Relaxed crystal structures

CaYOsIr3 (R3m), relaxed in r2SCAN:
{"group": "R3m", "cell": {"a": 5.414, "c": 12.624}, "sites": [["Os", "3a", 0, 0, 0], ["Ca", "3a", 0, 0, 0.3759], ["Y", "3a", 0, 0, 0.6286], ["Ir", "9b", 0.5008, 0.4992, 0.5013]]}

LiCa3Y4Ir16 (P-43m), relaxed in r2SCAN:
{"group": "P-43m", "cell": {"a": 7.501}, "sites": [["Li", "1a", 0, 0, 0], ["Ca", "3c", 0, 0.5, 0.5], ["Y", "4e", 0.246, 0.246, 0.246], ["Ir", "4e", 0.6238, 0.6238, 0.6238], ["Ir", "12i", 0.1211, 0.1211, 0.6348]]}

NaCa3Y4Ir16 (P-43m), relaxed in r2SCAN:
{"group": "P-43m", "cell": {"a": 7.513}, "sites": [["Na", "1a", 0, 0, 0], ["Ca", "3c", 0, 0.5, 0.5], ["Y", "4e", 0.2449, 0.2449, 0.2449], ["Ir", "4e", 0.6245, 0.6245, 0.6245], ["Ir", "12i", 0.1249, 0.1249, 0.6265]]}

CaY2Sn (P4/mmm), relaxed in PBEsol:
{"group": "P4/mmm", "cell": {"a": 4.863, "c": 4.697}, "sites": [["Sn", "1a", 0, 0, 0], ["Ca", "1c", 0.5, 0.5, 0], ["Y", "2e", 0, 0.5, 0.5]]}

CaYSi4 (P6/mmm), relaxed in PBEsol:
{"group": "P6/mmm", "cell": {"a": 4.061, "c": 8.027}, "sites": [["Y", "1a", 0, 0, 0], ["Ca", "1b", 0, 0, 0.5], ["Si", "4h", "1/3", "2/3", 0.2455]]}

CaYIr3Ga (R3m), relaxed in r2SCAN:
{"group": "R3m", "cell": {"a": 5.506, "c": 12.193}, "sites": [["Ga", "3a", 0, 0, 0], ["Ca", "3a", 0, 0, 0.3759], ["Y", "3a", 0, 0, 0.6278], ["Ir", "9b", 0.5012, 0.4988, 0.5008]]}

CaYIr3Zn (R3m), relaxed in r2SCAN:
{"group": "R3m", "cell": {"a": 5.445, "c": 12.382}, "sites": [["Zn", "3a", 0, 0, 0], ["Ca", "3a", 0, 0, 0.3743], ["Y", "3a", 0, 0, 0.6248], ["Ir", "9b", 0.5003, 0.4997, 0.4997]]}

CaYIr3Pt (R3m), relaxed in r2SCAN:
{"group": "R3m", "cell": {"a": 5.333, "c": 13.124}, "sites": [["Pt", "3a", 0, 0, 0], ["Ca", "3a", 0, 0, 0.3755], ["Y", "3a", 0, 0, 0.6226], ["Ir", "9b", 0.5002, 0.4998, 0.4998]]}

Ca2Y2OsIr7 (R3m), relaxed in r2SCAN:
{"group": "R3m", "cell": {"a": 5.386, "c": 25.539}, "sites": [["Os", "3a", 0, 0, 0], ["Ir", "3a", 0, 0, 0.5], ["Ca", "3a", 0, 0, 0.1863], ["Ca", "3a", 0, 0, 0.6886], ["Y", "3a", 0, 0, 0.3122], ["Y", "3a", 0, 0, 0.8143], ["Ir", "9b", 0.4966, 0.5034, 0.2522], ["Ir", "9b", 0.5026, 0.4974, 0.748]]}

CaYIr4 (P63mc), relaxed in r2SCAN:
{"group": "P6_3mc", "cell": {"a": 5.311, "c": 8.712}, "sites": [["Ca", "2b", "1/3", "2/3", 0.063], ["Y", "2b", "1/3", "2/3", 0.4267], ["Ir", "2a", 0, 0, -0.0021], ["Ir", "6c", 0.8298, 0.1702, 0.247]]}

CaYIr4 (P-6m2), relaxed in r2SCAN:
{"group": "P-6m2", "cell": {"a": 5.314, "c": 8.703}, "sites": [["Y", "2h", "1/3", "2/3", 0.1856], ["Ca", "2i", "2/3", "1/3", 0.3223], ["Ir", "2g", 0, 0, 0.2505], ["Ir", "3j", 0.8293, 0.1707, 0], ["Ir", "3k", 0.1698, 0.8302, 0.5]]}
